Relaxed structures from a DFT study of CF adsorbed on Co(0001)

They can include metastable forms and reference structures, such as a clean host or a free molecule. Learned potentials proposed many of the starting structures, and made any amorphous part.

A slab (CCo64F, net moment 102.4 μB), relaxed in rev-vdW-DF2 with the first 32 atoms held:
66
Lattice="9.913 0 0 -4.9565 8.5849 0 0 0 22.5" pbc="T T F"
Co 0 1.431 6
Co 2.478 1.431 6
Co 4.957 1.431 6
Co 7.435 1.431 6
Co -1.239 3.577 6
Co 1.239 3.577 6
Co 3.717 3.577 6
Co 6.196 3.577 6
Co -2.478 5.723 6
Co 0 5.723 6
Co 2.478 5.723 6
Co 4.957 5.723 6
Co -3.717 7.87 6
Co -1.239 7.87 6
Co 1.239 7.87 6
Co 3.717 7.87 6
Co 1.239 0.715 8.001
Co 3.717 0.715 8.001
Co 6.196 0.715 8.001
Co 8.674 0.715 8.001
Co 0 2.862 8.001
Co 2.478 2.862 8.001
Co 4.957 2.862 8.001
Co 7.435 2.862 8.001
Co -1.239 5.008 8.001
Co 1.239 5.008 8.001
Co 3.717 5.008 8.001
Co 6.196 5.008 8.001
Co -2.478 7.154 8.001
Co 0 7.154 8.001
Co 2.478 7.154 8.001
Co 4.957 7.154 8.001
Co 0.008 1.428 10.042
Co 2.483 1.428 10.043
Co 4.958 1.422 10.037
Co 7.446 1.422 10.036
Co -1.233 3.574 10.037
Co 1.245 3.572 10.042
Co 3.724 3.573 10.036
Co 6.203 3.571 10.037
Co -2.469 5.72 10.037
Co 0.013 5.718 10.036
Co 2.479 5.718 10.037
Co 4.962 5.72 10.036
Co -3.711 7.865 10.036
Co -1.231 7.873 10.037
Co 1.246 7.866 10.044
Co 3.723 7.872 10.037
Co 1.244 0.706 11.982
Co 3.706 0.722 11.985
Co 6.202 0.747 12.034
Co 8.695 0.722 11.984
Co -0.001 2.862 11.982
Co 2.488 2.862 11.982
Co 4.963 2.854 11.975
Co 7.437 2.854 11.974
Co -1.231 5.01 11.975
Co 1.244 4.986 11.984
Co 3.719 5.011 11.975
Co 6.2 5.005 11.974
Co -0.024 7.133 12.034
Co 2.507 7.138 12.034
Co -2.468 7.152 11.975
Co 4.955 7.151 11.975
C 1.239 7.869 13.189
F 1.232 7.873 14.522

A slab (CCo64F, net moment 102.6 μB), relaxed in rev-vdW-DF2 with the first 32 atoms held:
66
Lattice="9.913 0 0 -4.9565 8.5849 0 0 0 22.5" pbc="T T F"
Co 0 1.431 6
Co 2.478 1.431 6
Co 4.957 1.431 6
Co 7.435 1.431 6
Co -1.239 3.577 6
Co 1.239 3.577 6
Co 3.717 3.577 6
Co 6.196 3.577 6
Co -2.478 5.723 6
Co 0 5.723 6
Co 2.478 5.723 6
Co 4.957 5.723 6
Co -3.717 7.87 6
Co -1.239 7.87 6
Co 1.239 7.87 6
Co 3.717 7.87 6
Co 1.239 0.715 8.001
Co 3.717 0.715 8.001
Co 6.196 0.715 8.001
Co 8.674 0.715 8.001
Co 0 2.862 8.001
Co 2.478 2.862 8.001
Co 4.957 2.862 8.001
Co 7.435 2.862 8.001
Co -1.239 5.008 8.001
Co 1.239 5.008 8.001
Co 3.717 5.008 8.001
Co 6.196 5.008 8.001
Co -2.478 7.154 8.001
Co 0 7.154 8.001
Co 2.478 7.154 8.001
Co 4.957 7.154 8.001
Co 0.01 1.428 10.02
Co 2.484 1.427 10.043
Co 4.959 1.429 10.02
Co -1.233 3.574 10.032
Co 1.245 3.573 10.041
Co 3.723 3.572 10.043
Co 6.201 3.574 10.031
Co -2.472 5.719 10.037
Co 0.006 5.718 10.031
Co 2.485 5.715 10.02
Co 4.963 5.718 10.031
Co -3.71 7.865 10.032
Co -1.234 7.865 10.031
Co 7.44 1.426 10.051
Co 1.245 7.867 10.051
Co 3.722 7.866 10.053
Co 1.233 0.71 11.975
Co 3.731 0.71 11.974
Co -0.004 2.851 11.973
Co 2.482 2.859 11.983
Co 4.967 2.852 11.975
Co 7.438 2.872 11.979
Co -1.234 5.005 11.972
Co 1.245 5.014 11.973
Co 3.718 5.015 11.975
Co 6.197 5.005 11.971
Co -0.008 7.145 11.979
Co 4.971 7.145 11.979
Co -2.475 7.154 11.971
Co 6.195 0.715 12.059
Co 8.683 0.718 12.057
Co 2.479 7.142 12.058
C 2.486 8.58 13.25
F 2.495 8.574 14.579
